Relaxed point defects in PdBe (Pm-3m)

Each is one defect in a periodic cell, named by the atoms that it adds and removes. Nearby atoms may have rearranged, and its site needn't be the most stable one. Unless it was free, the lattice is the bulk crystal's, which may come from another functional.

One Pd vacancy (Be32Pd31), relaxed in LDA:
63
Lattice="5.5453 -5.5453 -5.5453 5.5453 5.5453 -5.5453 5.5453 5.5453 5.5453" pbc="T T T"
Pd 8.334 0 -8.334
Be 6.936 -1.383 -6.936
Be 6.936 1.383 -6.936
Be 9.7 1.391 -6.929
Pd 5.545 -2.755 -5.545
Pd 5.545 0 -5.545
Pd 8.318 0 -5.545
Pd 5.545 2.755 -5.545
Pd 8.302 2.789 -5.545
Pd 11.091 2.773 -5.545
Be 4.26 -4.26 -4.26
Be 4.26 4.26 -4.26
Be 6.831 4.26 -4.26
Be 4.154 -1.383 -4.154
Be 6.936 -1.383 -4.154
Be 4.154 1.383 -4.154
Be 6.936 1.383 -4.154
Be 9.7 1.391 -4.162
Be 9.707 4.154 -4.154
Be 12.474 4.154 -4.154
Pd 2.773 -2.773 -2.773
Pd 5.545 -2.789 -2.789
Pd 2.757 0 -2.757
Pd 5.545 0 -2.773
Pd 8.334 0 -2.757
Pd 2.773 2.773 -2.773
Pd 5.545 2.789 -2.789
Pd 8.318 2.773 -2.773
Pd 11.091 2.757 -2.757
Pd 5.545 5.545 -2.755
Pd 8.302 5.545 -2.789
Pd 11.091 5.545 -2.773
Be 4.162 -1.391 -1.391
Be 6.929 -1.391 -1.391
Be 4.162 1.391 -1.391
Be 6.929 1.391 -1.391
Be 4.154 4.154 -1.383
Be 6.936 4.154 -1.383
Be 9.7 4.162 -1.391
Be 6.936 6.936 -1.383
Be 9.7 6.929 -1.391
Be 1.286 -1.286 -1.286
Be 1.286 1.286 -1.286
Be 9.805 1.286 -1.286
Pd 2.79 0 0
Pd 5.545 0 0
Pd 8.3 0 0
Pd 2.757 2.757 0
Pd 5.545 2.773 0
Pd 8.334 2.757 0
Pd 5.545 5.545 0
Pd 8.318 5.545 0
Pd 8.334 8.334 0
Be 1.286 1.286 1.286
Be 4.162 1.391 1.391
Be 6.929 1.391 1.391
Be 4.154 4.154 1.383
Be 6.936 4.154 1.383
Be 6.936 6.936 1.383
Pd 2.773 2.773 2.773
Pd 5.545 2.789 2.789
Pd 5.545 5.545 2.755
Be 4.26 4.26 4.26
